Relaxed structures: Pnma BaH2(100) on Pbam PbZrO3(100)

3 cells of BaH2(100) on 1 of PbZrO3(100), with [001] along [001]; the film is strained by +4.7% and −4.7% in the plane and −0.2% along its normal. The learned potential PET-MAD placed the film on the substrate, for up to three pairs of terminations. DFT then relaxed up to 6 Å on each side of the interface, with the rest of the substrate held and the rest of the film rigid, and the same atoms of each slab alone.

The strained slab of Pnma BaH2(100) alone (36 Ba and 72 H atoms), relaxed in r2SCAN+rVV10:
108
Lattice="8.193 0 0 0 11.8044 0 0 0 33.6" pbc="T T F"
H 5.92 0.419 7.23
H 5.919 4.352 7.227
H 5.921 8.288 7.227
H 2.623 0.415 7.544
H 2.624 4.35 7.542
H 2.623 8.284 7.542
Ba 4.346 2.384 8.188
Ba 4.348 6.319 8.188
Ba 4.346 10.253 8.189
Ba 0.121 0.413 8.466
Ba 0.121 4.348 8.466
Ba 0.122 8.283 8.466
H 6.879 2.381 9.175
H 6.88 6.316 9.177
H 6.881 10.251 9.177
H 1.736 2.38 9.792
H 1.735 6.316 9.792
H 1.739 10.249 9.79
H 4.686 0.41 10.284
H 4.686 4.344 10.285
H 4.687 8.278 10.284
H 7.915 0.416 11.043
H 7.915 4.351 11.043
H 7.915 8.287 11.044
Ba 6.34 2.384 11.718
Ba 6.34 6.319 11.717
Ba 6.341 10.254 11.718
Ba 2.259 0.414 11.783
Ba 2.258 4.348 11.784
Ba 2.258 8.283 11.784
H 3.822 2.372 12.479
H 3.822 6.307 12.479
H 3.822 10.242 12.479
H 0.591 2.382 13.219
H 0.591 6.317 13.219
H 0.591 10.252 13.219
H 5.915 0.421 13.676
H 5.915 4.356 13.676
H 5.915 8.29 13.676
H 2.683 0.423 14.417
H 2.683 4.358 14.417
H 2.683 8.293 14.417
Ba 4.252 2.391 15.074
Ba 4.252 6.325 15.074
Ba 4.252 10.26 15.074
Ba 0.157 0.425 15.182
Ba 0.157 4.36 15.182
Ba 0.157 8.295 15.182
H 6.781 2.393 15.84
H 6.781 6.328 15.84
H 6.781 10.262 15.84
H 1.817 2.388 16.581
H 1.817 6.323 16.581
H 1.817 10.257 16.581
H 4.689 0.409 17.036
H 4.689 4.344 17.036
H 4.689 8.279 17.036
H 7.92 0.407 17.781
H 7.92 4.341 17.781
H 7.92 8.276 17.781
Ba 6.352 2.373 18.437
Ba 6.352 6.308 18.437
Ba 6.352 10.242 18.437
Ba 2.256 0.406 18.548
Ba 2.256 4.341 18.548
Ba 2.256 8.275 18.548
H 3.822 2.372 19.208
H 3.822 6.307 19.208
H 3.822 10.242 19.208
H 0.591 2.382 19.949
H 0.591 6.317 19.949
H 0.591 10.252 19.949
H 5.915 0.421 20.405
H 5.915 4.356 20.405
H 5.915 8.29 20.405
H 2.683 0.423 21.146
H 2.683 4.358 21.146
H 2.683 8.293 21.146
Ba 4.248 2.385 21.839
Ba 4.248 6.32 21.839
Ba 4.248 10.255 21.839
Ba 0.168 0.416 21.905
Ba 0.168 4.351 21.905
Ba 0.168 8.286 21.905
H 6.78 2.383 22.577
H 6.78 6.318 22.577
H 6.78 10.253 22.577
H 1.819 2.385 23.334
H 1.819 6.32 23.334
H 1.819 10.255 23.334
H 4.763 0.418 23.83
H 4.763 4.353 23.83
H 4.763 8.288 23.83
H 7.815 0.418 24.445
H 7.815 4.353 24.445
H 7.815 8.288 24.445
Ba 6.389 2.384 25.156
Ba 6.389 6.318 25.156
Ba 6.389 10.253 25.156
Ba 2.174 0.413 25.425
Ba 2.174 4.348 25.425
Ba 2.174 8.282 25.425
H 3.888 2.378 26.083
H 3.888 6.313 26.083
H 3.888 10.248 26.083
H 0.596 2.385 26.373
H 0.596 6.319 26.373
H 0.596 10.254 26.373

The interface (36 Ba, 72 H, 84 O, 28 Pb and 28 Zr atoms), relaxed in r2SCAN+rVV10:
248
Lattice="8.193 0 0 0 11.8044 0 0 0 56" pbc="T T F"
O 0.007 1.377 7.179
O 4.104 1.502 7.234
Zr 2.041 1.475 7.773
Zr 6.163 1.473 7.772
Pb 8.182 10.057 7.857
Pb 4.089 4.586 8.046
O 2.058 3.02 8.884
O 6.141 3.011 8.892
O 6.246 11.742 8.969
O 1.964 11.758 8.984
O 2.587 5.87 9.176
O 5.597 5.867 9.176
O 1.409 8.964 9.159
O 6.775 8.955 9.159
Pb 4.096 7.162 10.323
Pb 8.192 7.52 10.258
O 4.095 3.99 10.522
O 8.192 4.584 10.517
Zr 2.071 10.354 10.532
Zr 6.12 10.352 10.534
Zr 1.996 4.463 10.56
Zr 6.194 4.461 10.559
O 4.096 9.983 10.653
Pb 8.191 1.55 10.801
Pb 4.093 1.709 10.87
O 0 10.818 10.944
O 1.896 2.721 11.789
O 6.296 2.724 11.794
O 2.292 5.879 12.045
O 5.897 5.881 12.043
O 1.703 8.872 12.061
O 6.491 8.872 12.06
O 2.407 11.7 12.106
O 5.786 11.702 12.102
O 0 1.11 13.181
Pb 0 10.284 13.236
Pb 4.096 10.354 13.193
O 4.096 1.858 13.323
Zr 2.051 7.371 13.425
Zr 6.142 7.371 13.425
Zr 2.051 1.469 13.525
Zr 6.142 1.469 13.525
O 4.096 7.76 13.627
Pb 0 4.382 13.714
Pb 4.096 4.452 13.756
O 0 7.013 13.769
O 1.786 3.086 14.763
O 6.407 3.086 14.763
O 2.232 0 14.945
O 5.961 0 14.945
O 2.439 5.902 14.945
O 5.754 5.902 14.945
O 1.786 8.718 15.127
O 6.407 8.718 15.127
O 0 4.792 16.121
Pb 4.096 7.352 16.134
Pb 0 7.422 16.176
O 4.096 4.045 16.264
Zr 2.051 10.335 16.365
Zr 6.142 10.335 16.365
Zr 2.051 4.433 16.465
Zr 6.142 4.433 16.465
O 4.096 9.947 16.567
Pb 0 1.52 16.654
Pb 4.096 1.45 16.697
O 0 10.694 16.709
O 1.786 2.816 17.704
O 6.407 2.816 17.704
O 2.439 0 17.885
O 5.754 0 17.885
O 2.232 5.902 17.885
O 5.961 5.902 17.885
O 1.786 8.989 18.067
O 6.407 8.989 18.067
O 0 1.11 19.061
Pb 0 10.284 19.117
Pb 4.096 10.354 19.074
O 4.096 1.858 19.204
Zr 2.051 7.371 19.305
Zr 6.142 7.371 19.305
Zr 2.051 1.469 19.405
Zr 6.142 1.469 19.405
O 4.096 7.76 19.507
Pb 0 4.382 19.594
Pb 4.096 4.452 19.637
O 0 7.013 19.65
O 1.786 3.086 20.644
O 6.407 3.086 20.644
O 2.232 0 20.826
O 5.961 0 20.826
O 2.439 5.902 20.826
O 5.754 5.902 20.826
O 1.786 8.718 21.007
O 6.407 8.718 21.007
O 0 4.792 22.001
Pb 4.096 7.352 22.014
O 4.096 4.045 22.144
Pb 0 7.422 22.057
Zr 2.051 10.335 22.246
Zr 6.142 10.335 22.246
Zr 2.051 4.433 22.346
Zr 6.142 4.433 22.346
O 4.096 9.947 22.447
Pb 4.095 1.339 22.488
Pb 0.002 1.454 22.594
O 0 10.64 22.589
O 2.399 0.117 23.662
O 5.793 0.119 23.659
O 1.696 2.939 23.749
O 6.498 2.938 23.743
O 2.316 5.947 23.706
O 5.872 5.949 23.702
O 1.925 9.102 23.99
O 6.268 9.102 23.984
O 0.001 0.98 24.841
Pb 4.094 10.111 24.901
Pb 0.002 10.245 25.001
O 0 7.233 25.235
Zr 1.986 7.344 25.199
Zr 6.21 7.348 25.186
Zr 2.078 1.444 25.27
Zr 6.112 1.45 25.261
O 4.095 1.747 25.267
O 4.093 7.843 25.278
Pb 0.008 4.247 25.441
Pb 4.099 4.658 25.484
O 1.41 2.853 26.605
O 6.786 2.86 26.595
O 2.588 5.959 26.58
O 5.609 5.966 26.57
O 6.147 8.813 26.837
O 1.733 0.08 26.87
O 6.455 0.09 26.857
O 2.019 8.809 26.855
Pb 4.117 7.42 27.596
Pb 8.182 1.631 27.809
Zr 2.011 10.302 28.091
Zr 6.158 10.312 28.076
O 4.08 10.313 28.37
O 8.176 10.282 28.845
H 5.904 8.792 29.639
H 2.244 8.786 29.739
H 5.547 4.126 29.849
H 5.876 11.709 29.789
H 2.293 11.705 29.874
H 2.433 4.062 30.183
Ba 4.126 2.053 30.402
Ba 8.118 8.248 30.741
Ba 8.041 4.138 30.82
Ba 4.054 5.999 30.778
Ba 8.15 0.088 31.032
Ba 4.126 10.07 31.015
H 6.605 2.131 31.481
H 6.61 6.187 31.457
H 6.659 10.009 31.82
H 1.613 6.163 32.126
H 1.604 2.103 32.2
H 1.595 10.014 32.371
H 4.471 0.355 32.703
H 4.503 4.118 32.692
H 4.452 7.933 32.744
H 7.743 4.139 33.388
H 7.743 8.059 33.475
H 7.729 0.199 33.643
Ba 6.13 2.175 34.099
Ba 6.173 6.106 34.114
Ba 2.083 4.103 34.183
Ba 2.067 0.211 34.273
Ba 2.039 8.041 34.254
Ba 6.209 10.016 34.263
H 3.636 2.148 34.913
H 3.636 6.083 34.913
H 3.636 10.018 34.913
H 0.405 2.158 35.653
H 0.405 6.093 35.653
H 0.405 10.027 35.653
H 5.73 0.196 36.11
H 5.73 4.131 36.11
H 5.73 8.066 36.11
H 2.497 0.199 36.85
H 2.497 4.134 36.85
H 2.497 8.069 36.85
Ba 4.066 2.166 37.508
Ba 4.066 6.101 37.508
Ba 4.066 10.036 37.508
Ba 8.164 0.201 37.615
Ba 8.164 4.136 37.615
Ba 8.164 8.07 37.615
H 6.595 2.169 38.274
H 6.595 6.103 38.274
H 6.595 10.038 38.274
H 1.631 2.164 39.015
H 1.631 6.098 39.015
H 1.631 10.033 39.015
H 4.503 0.185 39.47
H 4.503 4.12 39.47
H 4.503 8.055 39.47
H 7.734 0.182 40.214
H 7.734 4.117 40.214
H 7.734 8.052 40.214
Ba 6.166 2.148 40.871
Ba 6.166 6.083 40.871
Ba 6.166 10.018 40.871
Ba 2.07 0.182 40.982
Ba 2.07 4.116 40.982
Ba 2.07 8.051 40.982
H 3.636 2.148 41.642
H 3.636 6.083 41.642
H 3.636 10.018 41.642
H 0.405 2.158 42.382
H 0.405 6.093 42.382
H 0.405 10.027 42.382
H 5.73 0.196 42.839
H 5.73 4.131 42.839
H 5.73 8.066 42.839
H 2.497 0.199 43.58
H 2.497 4.134 43.58
H 2.497 8.069 43.58
Ba 8.175 0.192 44.339
Ba 4.062 2.161 44.273
Ba 8.175 4.127 44.339
Ba 4.062 6.096 44.273
Ba 8.175 8.062 44.339
Ba 4.062 10.03 44.273
H 6.594 2.159 45.01
H 6.594 6.094 45.01
H 6.594 10.029 45.01
H 1.634 2.161 45.768
H 1.634 6.096 45.768
H 1.634 10.03 45.768
H 4.577 0.194 46.263
H 4.577 4.129 46.263
H 4.577 8.064 46.263
H 7.629 0.194 46.878
H 7.629 4.129 46.878
H 7.629 8.064 46.878
Ba 6.203 2.159 47.59
Ba 6.203 6.094 47.59
Ba 6.203 10.029 47.59
Ba 1.988 0.189 47.859
Ba 1.988 4.123 47.859
Ba 1.988 8.058 47.859
H 3.702 2.154 48.517
H 3.702 6.089 48.517
H 3.702 10.024 48.517
H 0.41 2.16 48.807
H 0.41 6.095 48.807
H 0.41 10.03 48.807
